CsAgMgSe2 (P-4m2)

This crystal was derived from CsKMgTe2 (P-4m2; itself a randomly generated crystal) by replacing Te by Se, then replacing K by Ag.

How was it computed?
PBEsol: plane-wave DFT (VASP), gave the structure
G0W0@PBE: many-body GW (VASP), at the PBEsol geometry
WC+SOC: all-electron DFT with the Wu-Cohen GGA (FLEUR), at the PBEsol geometry

Computing times, on virtual CPUs of a shared Intel Xeon server
Method | k-points | One run
PBEsol (VASP) | 5×5×3 | not given
WC+SOC (FLEUR) | 5×5×3 | not given
r2SCAN (GPAW) | 5×5×3 | 94 s on 2 CPUs
HSE06@PBE (GPAW) | 3×3×2 | 38 s on 2 CPUs
G0W0@PBE (VASP) | 2×2×2 | not given
One run is the wall time to compute the 5-atom cell from scratch, at fixed geometry with those k-points, plus any analysis of its bands, orbitals and charges, which differs between methods.

A machine-learned potential finds that this structure, once disturbed, distorts and gains at least 412 meV per atom. The G0W0@PBE k-mesh misses a band edge, which was reached by a step of 0.12 eV along the PBEsol bands.

Where are the atoms?
The crystal is tetragonal (P-4m2). Its primitive cell in extended XYZ format, in Å:
5
Lattice="4.6204 0 0 0 4.6204 0 0 0 7.1005" pbc="T T T"
Mg 0 0 0
Ag 2.31 2.31 3.55
Se 0 2.31 5.722
Se 2.31 0 1.378
Cs 0 0 3.55

What does the calculation predict?
Band gap (eV): PBEsol gives 0.45, G0W0@PBE gives 1.01, WC+SOC gives 0.37
Formation energy (eV/atom): PBEsol gives −0.403
Volume per atom (Å³): PBEsol gives 30.32
Harmonic-mean electron mass (m_e): PBEsol gives 0.119
Highest TO phonon at Γ (cm⁻¹): PBEsol gives 255

In PBEsol the gap is indirect; the valence edge is mainly Se p. r2SCAN in the program GPAW disagrees on the formation energy, giving −0.563 eV/atom. The hybrid HSE06@PBE in the program GPAW disagrees on the band gap, giving 1.29 eV.

What is known of its stability?
At 0 K, PBEsol finds it unstable, with imaginary vibration at the zone centre (down to 64i cm⁻¹).